Relaxed structures: Aea2 Si2CN4(100) on P212121 ZnO2H2(001)

2 cells of Si2CN4(100) on 3 of ZnO2H2(001), with [001] along [010]; the film is strained by +4.6% and +2.6% in the plane and −2.3% along its normal. The learned potential PET-MAD placed the film on the substrate, for up to three pairs of terminations. DFT then relaxed up to 6 Å on each side of the interface, with the rest of the substrate held and the rest of the film rigid, and the same atoms of each slab alone.

The interface (14 C, 60 H, 56 N, 60 O, 28 Si and 30 Zn atoms), relaxed in r2SCAN+rVV10:
248
Lattice="0 5.0583 0 -14.296 0 0 0 0 51.84" pbc="T T F"
O -10.182 2.112 6.752
O -5.417 2.112 6.752
O -0.651 2.112 6.752
H -14.039 2.001 7.073
H -9.274 2.001 7.073
H -4.508 2.001 7.073
H -10.668 3.343 7.434
H -5.903 3.343 7.434
H -1.137 3.343 7.434
Zn -11.169 0.792 7.558
Zn -6.404 0.792 7.558
Zn -1.639 0.792 7.558
O -11.047 4.066 8.072
O -6.281 4.066 8.072
O -1.516 4.066 8.072
O -12.685 1.563 8.479
O -7.92 1.563 8.479
O -3.155 1.563 8.479
H -13.114 0.875 9.039
H -8.348 0.875 9.039
H -3.583 0.875 9.039
H -9.708 4.262 9.069
H -4.942 4.262 9.069
H -0.177 4.262 9.069
Zn -12.271 3.237 9.362
Zn -7.505 3.237 9.362
Zn -2.74 3.237 9.362
O -13.756 4.454 9.726
O -8.991 4.454 9.726
O -4.226 4.454 9.726
O -11.376 3.112 11.099
O -6.611 3.112 11.099
O -1.846 3.112 11.099
Zn -9.874 4.324 11.462
Zn -5.109 4.324 11.462
Zn -0.344 4.324 11.462
H -10.743 1.645 11.688
H -5.978 1.645 11.688
H -1.213 1.645 11.688
H -12.092 3.228 11.777
H -7.327 3.228 11.777
H -2.562 3.228 11.777
O -10.393 0.943 12.29
O -5.628 0.943 12.29
O -0.863 0.943 12.29
O -13.433 3.472 12.76
O -8.668 3.472 12.76
O -3.903 3.472 12.76
H -11.734 0.699 13.273
H -6.969 0.699 13.273
H -2.203 0.699 13.273
H -13.081 4.183 13.358
H -8.315 4.183 13.358
H -3.55 4.183 13.358
Zn -13.952 1.797 13.589
Zn -9.187 1.797 13.589
Zn -4.421 1.797 13.589
O -12.457 0.576 13.946
O -7.691 0.576 13.946
O -2.926 0.576 13.946
O -10.074 1.953 15.324
O -5.309 1.953 15.324
O -0.543 1.953 15.324
Zn -11.569 0.732 15.681
Zn -6.804 0.732 15.681
Zn -2.039 0.732 15.681
H -10.698 3.404 15.913
H -5.933 3.404 15.913
H -1.167 3.404 15.913
H -14.117 1.83 15.998
H -9.351 1.83 15.998
H -4.586 1.83 15.998
O -11.051 4.115 16.511
O -6.285 4.115 16.511
O -1.52 4.115 16.511
O -12.776 1.586 16.98
O -8.011 1.586 16.98
O -3.245 1.586 16.98
H -9.71 4.359 17.493
H -4.945 4.359 17.493
H -0.179 4.359 17.493
H -13.128 0.875 17.578
H -8.363 0.875 17.578
H -3.598 0.875 17.578
Zn -12.257 3.261 17.809
Zn -7.492 3.261 17.809
Zn -2.727 3.261 17.809
O -13.752 4.482 18.167
O -8.987 4.482 18.167
O -4.222 4.482 18.167
O -11.37 3.106 19.544
O -6.605 3.106 19.544
O -1.839 3.106 19.544
Zn -9.875 4.326 19.902
Zn -5.109 4.326 19.902
Zn -0.344 4.326 19.902
H -10.746 1.654 20.133
H -5.981 1.654 20.133
H -1.215 1.654 20.133
H -12.092 3.228 20.218
H -7.327 3.228 20.218
H -2.562 3.228 20.218
O -10.393 0.943 20.731
O -5.628 0.943 20.731
O -0.863 0.943 20.731
O -13.433 3.472 21.201
O -8.668 3.472 21.201
O -3.903 3.472 21.201
H -2.177 0.683 21.645
H -7.018 0.737 21.68
H -13.08 4.138 21.836
H -8.335 4.193 21.791
H -3.541 4.197 21.773
H -11.712 0.799 21.924
Zn -9.253 1.821 22.042
Zn -4.388 1.784 21.988
Zn -13.928 1.777 22.058
O -2.905 0.532 22.308
O -7.735 0.621 22.352
O -12.426 0.71 22.592
O -5.322 2.07 23.672
O -0.581 1.609 23.832
O -10.114 1.896 23.801
Zn -2.055 0.3 24.032
Zn -6.839 0.905 24.04
H -11.23 3.259 24.149
H -5.984 3.507 24.241
H -4.621 1.77 24.309
Zn -11.42 0.607 24.415
H -9.378 1.928 24.448
H -14.17 1.489 24.48
H -1.393 2.973 24.482
O -11.944 3.828 24.507
O -6.356 4.234 24.811
O -1.827 3.686 25.019
O -3.367 1.164 25.138
O -7.885 1.742 25.431
H -3.781 0.55 25.779
H -5.337 4.322 25.801
H -8.466 1.025 25.853
Zn -7.819 3.543 25.929
O -9.228 4.758 25.937
H -0.582 3.731 26.099
Zn -3.083 2.75 26.197
O -11.981 1.382 26.339
Zn -12.204 3.303 26.316
O -4.568 4.316 26.506
H -9.89 4.623 26.645
O -14.196 3.509 26.788
H -14.208 4.221 27.457
N -4.08 2.124 27.764
N -11.364 4.287 27.752
Si -11.993 0.806 27.874
Si -4.87 3.607 27.982
N -6.624 3.596 28.056
N -13.669 0.775 28.402
C -0.55 0.987 28.634
C -7.749 3.568 28.567
N -1.732 1.132 28.849
N -8.888 3.55 28.942
Si -3.47 1.153 29.001
Si -10.648 3.453 29.02
N -11.077 1.756 29.067
N -4.01 4.544 29.161
N -4.01 1.935 30.467
N -11.141 4.311 30.463
Si -10.773 0.968 30.61
Si -3.628 3.645 30.63
N -9.112 1.146 31.035
N -1.959 3.803 31.005
C -7.905 1.187 31.118
C -0.754 3.752 31.128
N -6.695 1.276 31.194
N -13.844 3.744 31.238
Si -5.033 1.074 31.596
Si -12.181 3.539 31.615
N -11.795 1.824 31.762
N -4.652 4.423 31.794
N -4.668 1.862 33.102
N -11.816 4.391 33.102
Si -12.216 1.046 33.271
Si -5.068 3.575 33.271
N -13.88 1.368 33.61
N -6.732 3.897 33.61
C -0.778 1.194 33.762
C -7.926 3.723 33.762
N -1.972 1.071 33.924
N -9.12 3.6 33.924
Si -3.66 1.02 34.269
Si -10.808 3.549 34.269
N -11.204 1.844 34.449
N -4.056 4.373 34.449
N -4.058 1.843 35.753
N -11.206 4.373 35.753
Si -10.807 1.019 35.931
Si -3.659 3.548 35.931
N -9.118 1.073 36.272
N -1.97 3.602 36.272
C -7.926 1.199 36.434
C -0.778 3.728 36.434
N -6.732 1.367 36.59
N -13.88 3.896 36.59
Si -5.068 1.045 36.929
Si -12.216 3.574 36.929
N -11.813 1.861 37.098
N -4.665 4.39 37.098
N -4.668 1.862 38.424
N -11.816 4.391 38.424
Si -12.216 1.046 38.593
Si -5.068 3.575 38.593
N -13.88 1.368 38.932
N -6.732 3.897 38.932
C -0.778 1.194 39.084
C -7.926 3.723 39.084
N -1.972 1.071 39.246
N -9.12 3.6 39.246
Si -3.66 1.02 39.591
Si -10.808 3.549 39.591
N -11.204 1.844 39.77
N -4.056 4.373 39.77
N -4.046 1.847 41.08
N -11.194 4.377 41.08
Si -10.79 1.024 41.247
Si -3.642 3.553 41.247
N -9.104 1.176 41.596
N -1.956 3.705 41.596
C -7.907 1.17 41.782
C -0.759 3.7 41.782
N -6.71 1.207 41.977
N -13.858 3.736 41.977
Si -5.033 1.023 42.273
Si -12.181 3.552 42.273
N -11.761 1.846 42.437
N -4.613 4.375 42.437
N -4.511 1.839 43.762
N -11.659 4.369 43.762
Si -11.998 1.033 44.011
Si -4.85 3.562 44.011
N -13.714 1.095 44.337
N -6.566 3.625 44.337
C -0.607 1.155 44.427
C -7.755 3.684 44.427
Si -3.406 0.756 44.525
N -1.825 1.294 44.503
Si -10.554 3.285 44.525
N -8.973 3.823 44.503
N -11.01 1.839 45.089
N -3.862 4.368 45.089

The strained slab of Aea2 Si2CN4(100) alone (14 C, 56 N and 28 Si atoms), relaxed in r2SCAN+rVV10:
98
Lattice="0 5.0583 0 -14.296 0 0 0 0 30.72" pbc="T T F"
N -4.842 1.88 6.7
N -11.991 4.409 6.7
Si -12.47 0.799 7.235
N -14.049 1.324 7.229
Si -5.322 3.328 7.235
N -6.902 3.853 7.229
C -0.97 1.203 7.329
C -8.118 3.731 7.329
N -2.159 1.138 7.435
N -9.307 3.667 7.435
Si -3.867 1.067 7.778
Si -11.015 3.596 7.778
N -11.366 1.87 8.023
N -4.219 4.399 8.023
N -4.091 1.871 9.354
N -11.239 4.4 9.354
Si -10.828 1.05 9.504
Si -3.68 3.58 9.504
N -9.147 1.235 9.785
N -1.999 3.764 9.785
C -7.949 1.216 9.984
C -0.801 3.745 9.984
N -6.752 1.24 10.176
N -13.9 3.769 10.177
Si -5.073 1.051 10.531
Si -12.221 3.58 10.531
N -11.808 1.873 10.703
N -4.66 4.402 10.703
N -4.678 1.87 12.022
N -11.825 4.399 12.022
Si -12.225 1.055 12.19
Si -5.077 3.584 12.19
N -13.89 1.377 12.529
N -6.742 3.906 12.529
C -0.788 1.203 12.681
C -7.936 3.732 12.681
N -1.982 1.079 12.843
N -9.13 3.608 12.843
Si -3.67 1.028 13.188
Si -10.818 3.557 13.188
N -11.213 1.853 13.368
N -4.066 4.382 13.368
N -4.067 1.852 14.672
N -11.215 4.381 14.672
Si -10.817 1.027 14.85
Si -3.669 3.556 14.85
N -9.128 1.082 15.191
N -1.98 3.611 15.191
C -7.936 1.207 15.353
C -0.788 3.736 15.353
N -6.742 1.375 15.509
N -13.89 3.904 15.509
Si -5.078 1.053 15.848
Si -12.226 3.582 15.848
N -11.823 1.869 16.017
N -4.675 4.399 16.017
N -4.678 1.87 17.343
N -11.825 4.399 17.343
Si -12.225 1.055 17.512
Si -5.077 3.584 17.512
N -13.89 1.377 17.851
N -6.742 3.906 17.851
C -0.788 1.203 18.003
C -7.936 3.732 18.003
N -1.982 1.079 18.165
N -9.13 3.608 18.165
Si -3.67 1.028 18.51
Si -10.818 3.557 18.51
N -11.213 1.853 18.689
N -4.066 4.382 18.689
N -4.056 1.856 19.999
N -11.204 4.385 19.999
Si -10.8 1.033 20.166
Si -3.652 3.562 20.166
N -9.113 1.185 20.515
N -1.965 3.714 20.515
C -7.917 1.179 20.701
C -0.769 3.708 20.701
N -6.72 1.215 20.896
N -13.868 3.744 20.896
Si -5.043 1.031 21.192
Si -12.191 3.56 21.192
N -11.771 1.854 21.356
N -4.623 4.383 21.356
N -4.521 1.848 22.681
N -11.669 4.377 22.681
Si -12.008 1.041 22.931
Si -4.86 3.57 22.931
N -13.724 1.104 23.256
C -0.617 1.164 23.346
N -6.576 3.633 23.256
C -7.764 3.693 23.346
Si -3.416 0.765 23.444
N -1.835 1.302 23.422
Si -10.564 3.294 23.444
N -8.983 3.831 23.422
N -11.02 1.848 24.008
N -3.872 4.377 24.008
